Relaxed crystal structures

Zr2TiCu3 (P63/mmc), relaxed in r2SCAN:
{"group": "P6_3/mmc", "cell": {"a": 5.14, "c": 8.384}, "sites": [["Zr", "4f", "1/3", "2/3", 0.0626], ["Ti", "2a", 0, 0, 0], ["Cu", "6h", 0.8291, 0.6582, 0.25]]}

Zr2TiCu3 (P63/mmc), relaxed in PBEsol:
{"group": "P6_3/mmc", "cell": {"a": 5.048, "c": 8.414}, "sites": [["Zr", "4f", "1/3", "2/3", 0.0606], ["Ti", "2a", 0, 0, 0], ["Cu", "6h", 0.8297, 0.6594, 0.25]]}

U2Cu3Al (P63/mmc), relaxed in r2SCAN:
{"group": "P6_3/mmc", "cell": {"a": 5.446, "c": 7.761}, "sites": [["U", "4f", "1/3", "2/3", 0.0765], ["Al", "2a", 0, 0, 0], ["Cu", "6h", 0.8299, 0.6598, 0.25]]}

U2Cu3Al (P63/mmc), no spin, relaxed in r2SCAN:
{"group": "P6_3/mmc", "cell": {"a": 5.429, "c": 7.614}, "sites": [["U", "4f", "1/3", "2/3", 0.0866], ["Al", "2a", 0, 0, 0], ["Cu", "6h", 0.8251, 0.6502, 0.25]]}

K2Cu9S6 (P-31m), relaxed in r2SCAN:
{"group": "P-31m", "cell": {"a": 8.91, "c": 6.082}, "sites": [["K", "2d", "1/3", "2/3", 0.5], ["Cu", "3f", 0.5, 0, 0], ["Cu", "6i", 0.1665, 0.8335, 0], ["S", "6k", 0.3334, 0, 0.2575]]}

Zr2Cu3Al (P63/mmc), relaxed in r2SCAN:
{"group": "P6_3/mmc", "cell": {"a": 5.169, "c": 8.134}, "sites": [["Zr", "4f", "1/3", "2/3", 0.0595], ["Al", "2a", 0, 0, 0], ["Cu", "6h", 0.8301, 0.6602, 0.25]]}

Lu2Cu3Al (P63/mmc), relaxed in r2SCAN:
{"group": "P6_3/mmc", "cell": {"a": 5.274, "c": 8.243}, "sites": [["Lu", "4f", "1/3", "2/3", 0.0549], ["Al", "2a", 0, 0, 0], ["Cu", "6h", 0.8316, 0.6632, 0.25]]}

LuHfCu3Al (P63mc), relaxed in r2SCAN:
{"group": "P6_3mc", "cell": {"a": 5.204, "c": 8.108}, "sites": [["Lu", "2b", "1/3", "2/3", 0.056], ["Hf", "2b", "1/3", "2/3", 0.4567], ["Al", "2a", 0, 0, -0.0011], ["Cu", "6c", 0.83, 0.17, 0.251]]}

Ca2MgCu3 (P63/mmc), relaxed in PBEsol:
{"group": "P6_3/mmc", "cell": {"a": 5.494, "c": 8.626}, "sites": [["Ca", "4f", "1/3", "2/3", 0.0641], ["Mg", "2a", 0, 0, 0], ["Cu", "6h", 0.8249, 0.6498, 0.25]]}

Zr2Ti2Cu3 (P6/mmm), relaxed in PBEsol:
{"group": "P6/mmm", "cell": {"a": 4.974, "c": 5.037}, "sites": [["Zr", "2d", "1/3", "2/3", 0.5], ["Ti", "2e", 0, 0, 0.2533], ["Cu", "3f", 0.5, 0, 0]]}

Hf2Ti2Cu3 (P6/mmm), relaxed in r2SCAN:
{"group": "P6/mmm", "cell": {"a": 5.017, "c": 5.02}, "sites": [["Hf", "2d", "1/3", "2/3", 0.5], ["Ti", "2e", 0, 0, 0.2578], ["Cu", "3f", 0.5, 0, 0]]}

Zr4Ti3Cu6 (R-3m), relaxed in r2SCAN:
{"group": "R-3m", "cell": {"a": 5.069, "c": 27.946}, "sites": [["Ti", "3a", 0, 0, 0], ["Cu", "18h", 0.8362, 0.1638, 0.2576], ["Zr", "6c", 0, 0, 0.1633], ["Zr", "6c", 0, 0, 0.3517], ["Ti", "6c", 0, 0, 0.4545]]}

Zr2Nb2Cu3 (P6/mmm), relaxed in PBEsol:
{"group": "P6/mmm", "cell": {"a": 5.049, "c": 5.054}, "sites": [["Zr", "2d", "1/3", "2/3", 0.5], ["Nb", "2e", 0, 0, 0.2569], ["Cu", "3f", 0.5, 0, 0]]}

Ti2Nb2Cu3 (P6/mmm), relaxed in PBEsol:
{"group": "P6/mmm", "cell": {"a": 4.892, "c": 4.943}, "sites": [["Ti", "2d", "1/3", "2/3", 0.5], ["Nb", "2e", 0, 0, 0.2618], ["Cu", "3f", 0.5, 0, 0]]}

Hf2Zr2Cu3 (P6/mmm), relaxed in r2SCAN:
{"group": "P6/mmm", "cell": {"a": 5.075, "c": 5.461}, "sites": [["Zr", "2d", "1/3", "2/3", 0.5], ["Hf", "2e", 0, 0, 0.2504], ["Cu", "3f", 0.5, 0, 0]]}

Pa2Cu3Al (P63/mmc), relaxed in r2SCAN:
{"group": "P6_3/mmc", "cell": {"a": 5.441, "c": 7.961}, "sites": [["Pa", "4f", "1/3", "2/3", 0.0774], ["Al", "2a", 0, 0, 0], ["Cu", "6h", 0.8296, 0.6592, 0.25]]}
